FrLi2As (Pmmn)

The starting structure is a guess, made by putting other elements into another crystal's structure, with its cell estimated from like compounds, by learned potentials and a fit to DFT's volumes.

Our DFT code relaxed the cell in HSE06, with our DFT code's soft PAW datasets, plane waves to 480 eV, Gaussian smearing of 0.02 eV. A copy was also relaxed with r2SCAN (our DFT code) and r2SCAN+D3(BJ)+SOC (our DFT code).

Computing times, on virtual CPUs of a shared AMD EPYC server
Method | k-points | One run
HSE06 (our DFT code) | 5×4×4 | 1.8 min on 2 CPUs
HSE06 (VASP) | 4×3×3 | not given
r2SCAN (our DFT code) | 5×4×4 | 59 s on 1 CPU
r2SCAN+D3(BJ)+SOC (our DFT code) | 5×4×4 | 53 s on 2 CPUs
TM (VASP) | 5×4×4 | not given
HISS (our DFT code) | 3×2×2 | 54 s on 1 CPU
One run is the wall time to compute the 8-atom cell from scratch, at fixed geometry with those k-points, plus any analysis of its bands, orbitals and charges, which differs between methods. Semilocal runs correct the energies, forces and stresses of HSE06 (VASP) for a coarse k-mesh, and a single run's time leaves them out.

The crystal is orthorhombic (Pmmn). Its primitive cell in extended XYZ format, in Å:
8
Lattice="4.5017 0 0 0 7.1383 0 0 0 6.8754" pbc="T T T"
Li 2.251 2.263 3.938
Li 0 1.306 2.937
Li 2.251 4.875 3.938
Li 0 5.832 2.937
As 2.251 0 2.622
As 0 3.569 4.254
Fr 2.251 3.569 0.644
Fr 0 0 6.232

Band gap (eV): HSE06 gives 0.94, r2SCAN gives 0.73, r2SCAN+D3(BJ)+SOC gives 0.82
Formation energy (eV/atom): HSE06 gives −0.629, r2SCAN gives −0.687, r2SCAN+D3(BJ)+SOC gives −0.705
Volume per atom (Å³): HSE06 gives 27.62, r2SCAN gives 27.71, r2SCAN+D3(BJ)+SOC gives 26.79
Harmonic-mean electron mass (m_e): r2SCAN gives 0.186, r2SCAN+D3(BJ)+SOC gives 0.187

In HSE06 the gap is direct; the valence edge is mainly As p; the conduction edge is mainly Fr s and As s. BLYP in the program VASP disagrees on the band gap, giving 0.21 eV. PBEsol in our DFT code disagrees on the band gap, giving 0.39 eV.

At 0 K, PBEsol in our DFT code finds no imaginary vibration at the zone centre.